Relaxed structures: Mo6PtGa

One point defect at a time was put into Mo6PtGa: Ga vacancy; Mo vacancy. The perfect cell has 32 atoms. Its lattice was held, and the atoms relaxed.

Mo6PtGa (Pm-3), relaxed in r2SCAN+D3(BJ)-ATM:
{"group": "Pm-3", "cell": {"a": 4.953}, "sites": [["Ga", "1b", 0.5, 0.5, 0.5], ["Mo", "6g", 0, 0.2556, 0.5], ["Pt", "1a", 0, 0, 0]]}

A neutral Ga vacancy in Mo6PtGa (Pm-3), 32-atom cell, relaxed in r2SCAN:
{"group": "Im-3", "cell": {"a": 9.929}, "sites": [["Ga", "6b", 0, 0, 0.5], ["Mo", "24g", 0, 0.2466, 0.1206], ["Mo", "24g", 0, 0.2502, 0.3766], ["Pt", "8c", 0.25, 0.25, 0.25]]}

A neutral Ga vacancy in Mo6PtGa (Pm-3), 32-atom cell, relaxed in PBEsol:
{"group": "Im-3", "cell": {"a": 9.873}, "sites": [["Ga", "6b", 0, 0, 0.5], ["Mo", "24g", 0, 0.2465, 0.121], ["Mo", "24g", 0, 0.2501, 0.3763], ["Pt", "8c", 0.25, 0.25, 0.25]]}

A neutral Ga vacancy in Mo6PtGa (Pm-3), 32-atom cell, relaxed in r2SCAN+D3(BJ)-ATM:
{"group": "Im-3", "cell": {"a": 9.905}, "sites": [["Ga", "6b", 0, 0, 0.5], ["Mo", "24g", 0, 0.2465, 0.1206], ["Mo", "24g", 0, 0.2502, 0.3766], ["Pt", "8c", 0.25, 0.25, 0.25]]}

A neutral Mo vacancy in Mo6PtGa (Pm-3), 32-atom cell, relaxed in r2SCAN:
{"group": "Imm2", "cell": {"a": 9.929, "b": 9.929, "c": 9.929}, "sites": [["Ga", "4d", 0, 0.2521, 0.501], ["Ga", "4d", 0, 0.2546, 0.0036], ["Mo", "2a", 0, 0, 0.1217], ["Mo", "2a", 0, 0, 0.3792], ["Mo", "2a", 0, 0, 0.6228], ["Mo", "2a", 0, 0, 0.8763], ["Mo", "2b", 0, 0.5, 0.3624], ["Mo", "2b", 0, 0.5, 0.6217], ["Mo", "2b", 0, 0.5, 0.8815], ["Mo", "8e", 0.122, 0.2519, 0.7515], ["Mo", "8e", 0.1223, 0.2515, 0.2525], ["Mo", "8e", 0.2474, 0.1265, 0.4988], ["Mo", "8e", 0.2488, 0.1275, 0], ["Pt", "4c", 0.2494, 0.5, 0.2458], ["Pt", "4c", 0.2499, 0, 0.2495]]}

A neutral Mo vacancy in Mo6PtGa (Pm-3), 32-atom cell, relaxed in PBEsol:
{"group": "Imm2", "cell": {"a": 9.873, "b": 9.873, "c": 9.873}, "sites": [["Ga", "4d", 0, 0.2449, 0.0039], ["Ga", "4d", 0, 0.2478, 0.501], ["Mo", "2a", 0, 0, 0.362], ["Mo", "2a", 0, 0, 0.6215], ["Mo", "2a", 0, 0, 0.8817], ["Mo", "2b", 0, 0.5, 0.1218], ["Mo", "2b", 0, 0.5, 0.3787], ["Mo", "2b", 0, 0.5, 0.6229], ["Mo", "2b", 0, 0.5, 0.876], ["Mo", "8e", 0.1225, 0.2484, 0.7517], ["Mo", "8e", 0.1225, 0.2489, 0.2523], ["Mo", "8e", 0.2473, 0.3736, 0.4989], ["Mo", "8e", 0.2489, 0.3728, 0], ["Pt", "4c", 0.2493, 0, 0.7497], ["Pt", "4c", 0.2496, 0, 0.246]]}

A neutral Mo vacancy in Mo6PtGa (Pm-3), 32-atom cell, relaxed in r2SCAN+D3(BJ)-ATM:
{"group": "Imm2", "cell": {"a": 9.905, "b": 9.905, "c": 9.905}, "sites": [["Ga", "4d", 0, 0.2521, 0.501], ["Ga", "4d", 0, 0.2546, 0.0037], ["Mo", "2a", 0, 0, 0.1217], ["Mo", "2a", 0, 0, 0.3792], ["Mo", "2a", 0, 0, 0.6229], ["Mo", "2a", 0, 0, 0.8763], ["Mo", "2b", 0, 0.5, 0.3622], ["Mo", "2b", 0, 0.5, 0.6217], ["Mo", "2b", 0, 0.5, 0.8821], ["Mo", "8e", 0.122, 0.252, 0.7515], ["Mo", "8e", 0.1222, 0.2517, 0.2524], ["Mo", "8e", 0.2475, 0.1265, 0.4989], ["Mo", "8e", 0.2489, 0.1276, 0], ["Pt", "4c", 0.2494, 0.5, 0.2458], ["Pt", "4c", 0.2499, 0, 0.2495]]}
